Relaxed structures: Pm-3m KMgF3(100) on Fd-3m Si(100)

1 cell of KMgF3(100) on 1 of Si(100), with [001] along [011]; the film is strained by −2.8% and −2.8% in the plane and +1.9% along its normal. The learned potential PET-MAD placed the film on the substrate, for up to three pairs of terminations. DFT then relaxed up to 6 Å on each side of the interface, with the rest of the substrate held and the rest of the film rigid, and the same atoms of each slab alone.

The interface (15 F, 2 H, 5 K, 5 Mg and 17 Si atoms), relaxed in r2SCAN+rVV10:
44
Lattice="3.8403 0 0 0 3.8403 0 0 0 56" pbc="T T F"
H 1.923 1.659 6.513
H 1.915 3.691 7.663
Si 1.92 2.223 7.887
Si 3.839 1.895 9.178
Si 0 3.818 10.535
Si 1.92 0.002 11.891
Si 1.92 1.92 13.245
Si 0 1.92 14.603
Si 0 0 15.961
Si 1.92 0 17.319
Si 1.92 1.92 18.676
Si 0 1.92 20.034
Si 0 0 21.392
Si 1.92 0 22.75
Si 1.92 1.92 24.107
Si 0.004 1.92 25.474
Si 0.005 0 26.842
Si 1.9 0 28.24
Si 2.787 1.92 29.309
F 2.076 1.92 31.521
K 0.275 3.84 31.575
F 0.219 1.919 33.572
Mg 2.14 1.919 33.563
F 2.149 3.84 33.563
F 2.141 1.919 35.581
K 0.222 3.839 35.58
F 0.223 1.919 37.599
Mg 2.143 1.919 37.599
F 2.143 3.839 37.599
F 2.143 1.919 39.612
K 0.223 3.839 39.612
F 0.223 1.919 41.625
Mg 2.143 1.919 41.625
F 2.143 3.839 41.625
F 2.143 1.919 43.639
K 0.223 3.839 43.639
F 2.14 0 45.658
F 0.223 1.919 45.661
Mg 2.145 1.922 45.65
F 2.142 1.92 47.661
K 0.222 3.839 47.712
Mg 2.141 1.919 49.626
F 0.221 1.919 49.746
F 2.136 3.839 49.748

The strained slab of Pm-3m KMgF3(100) alone (15 F, 5 K and 5 Mg atoms), relaxed in r2SCAN+rVV10:
25
Lattice="3.8403 0 0 0 3.8403 0 0 0 32" pbc="T T F"
F 2.172 1.912 6.899
K 0.253 3.831 6.944
F 0.253 1.912 8.923
Mg 2.173 1.912 8.907
F 2.173 3.832 8.924
F 2.173 1.912 10.933
K 0.254 3.831 10.94
F 0.254 1.912 12.953
Mg 2.174 1.912 12.953
F 2.174 3.832 12.953
F 2.174 1.912 14.966
K 0.254 3.832 14.966
F 0.254 1.912 16.979
Mg 2.174 1.912 16.979
F 2.174 3.832 16.979
F 2.174 1.912 18.992
K 0.254 3.832 18.992
F 0.254 1.913 21.015
Mg 2.176 1.915 21.004
F 2.171 3.834 21.012
F 2.173 1.913 23.015
K 0.253 3.832 23.067
Mg 2.172 1.913 24.981
F 0.253 1.912 25.1
F 2.167 3.832 25.103

The interface (15 F, 2 H, 5 K, 5 Mg and 17 Si atoms), relaxed in r2SCAN+rVV10:
44
Lattice="3.8403 0 0 0 3.8403 0 0 0 57.6" pbc="T T F"
H 1.923 1.659 7.058
H 1.915 3.691 8.208
Si 1.92 2.223 8.432
Si 3.839 1.895 9.723
Si 0 3.818 11.08
Si 1.92 0.002 12.436
Si 1.92 1.92 13.79
Si 0 1.92 15.148
Si 0 0 16.506
Si 1.92 0 17.863
Si 1.92 1.92 19.221
Si 0 1.92 20.579
Si 0 0 21.937
Si 1.92 0 23.295
Si 1.92 1.92 24.652
Si 0 1.92 26.016
Si 0.003 0 27.383
Si 1.95 0.001 28.781
Si 1.141 1.921 29.886
F 1.983 1.925 32.226
Mg 0.048 1.925 32.448
F 0.053 0.005 32.544
K 1.974 0.004 34.423
F 0.057 1.925 34.445
F 0.058 0.006 36.462
Mg 0.059 1.926 36.463
F 1.979 1.926 36.454
K 1.981 0.007 38.478
F 0.061 1.927 38.478
F 0.061 0.007 40.491
Mg 0.061 1.927 40.491
F 1.981 1.927 40.491
K 1.981 0.007 42.504
F 0.061 1.927 42.504
F 0.061 0.007 44.517
Mg 0.061 1.927 44.517
F 1.981 1.927 44.517
K 1.977 0.002 46.53
F 0.059 1.926 46.534
F 0.059 0.007 48.547
F 1.98 1.927 48.548
Mg 0.06 1.927 48.557
K 1.981 0.006 50.53
F 0.06 1.927 50.573

The strained slab of Pm-3m KMgF3(100) alone (15 F, 5 K and 5 Mg atoms), relaxed in r2SCAN+rVV10:
25
Lattice="3.8403 0 0 0 3.8403 0 0 0 32" pbc="T T F"
F 0.076 0.011 6.895
F 1.998 1.932 6.901
Mg 0.078 1.932 7.022
K 2 0.01 8.932
F 0.078 1.93 8.986
F 0.077 0.01 10.99
Mg 0.079 1.931 10.999
F 1.999 1.93 10.988
K 2 0.01 13.01
F 0.079 1.93 13.01
F 0.079 0.01 15.023
Mg 0.079 1.93 15.023
F 2 1.93 15.023
K 2 0.01 17.036
F 0.079 1.93 17.036
F 0.079 0.01 19.049
Mg 0.079 1.93 19.049
F 2 1.93 19.049
K 1.995 0.005 21.063
F 0.078 1.929 21.066
F 0.077 0.01 23.079
Mg 0.078 1.931 23.089
F 1.998 1.93 23.081
K 1.999 0.009 25.063
F 0.078 1.931 25.105
